Relaxed point defects in SbCaLi (F-43m)

Each is one defect in a periodic cell, named by the atoms that it adds and removes. Nearby atoms may have rearranged, and its site needn't be the most stable one. Unless it was free, the lattice is the bulk crystal's, which may come from another functional.

One interstitial H atom (Ca16HLi16Sb16, charge +1), loosely relaxed in r2SCAN+rVV10:
49
Lattice="-6.6428 6.6428 -6.6428 6.6428 6.6428 -6.6428 -6.6428 -6.6428 -6.6428" pbc="T T T"
Li -4.984 4.993 -14.958
Li -8.316 1.665 -14.944
Sb -0.205 13.076 -13.489
Ca -9.972 0.008 -13.278
Sb -6.682 0.01 -13.284
Ca -6.638 3.32 -13.311
Sb -3.318 3.323 -13.279
Ca -3.333 6.632 -13.274
Ca -3.467 0.036 -13.243
H -12.313 0.569 -12.363
Li -8.314 -1.655 -11.626
Li -5.011 1.714 -11.583
Li -1.66 4.981 -11.624
Li 1.703 8.29 -11.578
Li -1.699 11.581 -11.638
Ca -6.606 6.674 -10.11
Ca -9.956 -3.294 -9.956
Sb -6.637 -3.321 -9.959
Sb -9.964 0.015 -9.966
Ca -6.635 -0.015 -9.975
Sb -3.315 0.009 -9.97
Ca 0.011 0.01 -9.981
Sb -6.636 3.332 -9.961
Ca -3.295 3.325 -9.963
Sb 0.009 3.321 -9.972
Sb -3.325 6.651 -9.96
Ca -0.015 6.652 -9.962
Sb 0.003 9.973 -9.972
Ca -3.319 -3.315 -9.942
Ca -9.849 3.432 -9.854
Li -4.976 -1.66 -8.303
Li -8.306 1.622 -8.306
Li -1.653 1.659 -8.316
Li -4.995 4.94 -8.344
Li 1.628 4.982 -8.306
Ca -3.325 0.015 -6.657
Sb 0.004 0.009 -6.684
Ca -6.637 -3.303 -6.642
Sb -3.327 -3.323 -6.635
Sb -6.637 -0.032 -6.636
Ca -6.618 3.179 -6.621
Sb -3.327 3.329 -6.639
Ca -0.019 3.326 -6.641
Sb 3.323 3.327 -6.637
Li -1.66 -1.66 -5.023
Li 1.696 1.71 -5.006
Li -4.794 -4.775 -4.799
Sb -3.297 0.008 -3.302
Li -1.684 1.666 -1.685

One interstitial H atom (Ca16HLi16Sb16, atomic moments summing to 0.4 μB), loosely relaxed in r2SCAN+rVV10:
49
Lattice="-6.6428 6.6428 -6.6428 6.6428 6.6428 -6.6428 -6.6428 -6.6428 -6.6428" pbc="T T T"
Ca -6.546 6.731 -16.907
Ca -9.952 3.319 -16.552
Li -5.04 5.047 -15.007
Sb -6.689 0.004 -13.277
Ca -3.462 0.014 -13.271
Ca -6.614 3.299 -13.343
Sb -3.307 3.292 -13.29
Sb -9.921 3.353 -13.271
Sb -6.635 6.642 -13.336
Ca -3.344 6.593 -13.253
Ca -10.275 0.085 -13.195
Sb -3.34 9.937 -13.244
H 1.052 1.053 -12.217
Li -1.586 4.92 -11.696
Li -8.29 4.99 -11.723
Li -4.999 1.686 -11.597
Li 1.685 8.299 -11.595
Li -1.715 11.567 -11.644
Ca -6.63 6.65 -10.103
Ca -9.95 -3.27 -9.963
Ca -6.613 -0.059 -9.981
Sb -3.305 -0.008 -9.989
Sb -6.603 3.307 -9.978
Ca -3.262 3.315 -9.969
Sb -3.339 6.635 -9.957
Ca -0.047 6.667 -9.984
Sb -0.004 9.979 -9.981
Sb -9.925 0.013 -9.935
Sb 0.019 3.364 -9.917
Ca 3.555 3.558 -9.728
Li -1.586 1.588 -8.364
Li -4.991 4.92 -8.366
Li -8.292 1.561 -8.296
Li 1.566 4.995 -8.289
Li -5.045 -1.727 -8.234
Li -1.724 8.222 -8.226
Sb -6.933 6.345 -6.938
Ca -3.346 0.031 -6.69
Ca -6.549 -3.62 -6.552
Sb -6.633 -0.049 -6.639
Ca -6.631 3.18 -6.634
Sb -3.341 3.329 -6.65
Ca -0.047 3.299 -6.617
Li -1.72 5.055 -5.057
Li 1.684 1.688 -4.986
Li -4.622 -4.623 -4.623
Sb -3.338 0.038 -3.347
Sb -0.003 3.3 -3.309
Li -1.713 1.641 -1.717

One interstitial H atom (Ca16HLi16Sb16, charge -1), loosely relaxed in r2SCAN+rVV10:
49
Lattice="-6.6428 6.6428 -6.6428 6.6428 6.6428 -6.6428 -6.6428 -6.6428 -6.6428" pbc="T T T"
Ca -9.95 3.31 -16.542
Li -5.084 5.083 -15.053
Ca -6.599 3.287 -13.367
Sb -3.298 3.278 -13.301
Sb -9.897 3.374 -13.274
Sb -6.647 6.63 -13.337
Ca -3.358 6.572 -13.249
Sb -3.375 9.894 -13.211
Ca -10.482 0.152 -13.127
Ca 0.145 2.85 -13.12
H 1.186 1.245 -12.032
Li -8.286 4.988 -11.762
Li -1.554 4.889 -11.73
Li -4.98 1.646 -11.638
Li -4.981 8.297 -11.614
Li -1.72 11.556 -11.647
Li 2.154 2.16 -11.118
Ca 0.146 0.159 -10.426
Ca -6.653 6.624 -10.071
Ca -9.949 -3.26 -9.976
Ca -6.597 -0.083 -9.995
Sb -3.297 -0.018 -10.005
Sb -6.564 3.256 -10.029
Ca -3.26 3.303 -9.982
Sb -3.35 6.621 -9.951
Ca -0.065 6.687 -10.001
Sb -0.006 9.979 -9.995
Sb -9.894 0.005 -9.908
Sb 0.009 3.4 -9.883
Ca -9.601 3.683 -9.604
Li -1.556 1.555 -8.395
Li -4.996 4.904 -8.381
Li -8.287 1.523 -8.298
Li 1.527 4.996 -8.288
Li -5.09 -1.774 -8.196
Li -1.771 8.165 -8.173
Sb -6.981 6.296 -6.988
Sb -6.647 -0.051 -6.654
Ca -3.36 0.034 -6.713
Ca -6.654 3.213 -6.661
Sb -3.351 3.333 -6.663
Ca 3.221 6.619 -6.666
Ca -0.064 3.283 -6.597
Sb -0.034 6.638 -6.645
Li -1.767 5.109 -5.116
Li -4.982 1.67 -4.988
Sb -3.375 0.076 -3.39
Sb -0.006 3.289 -3.305
Li -1.719 1.638 -1.728
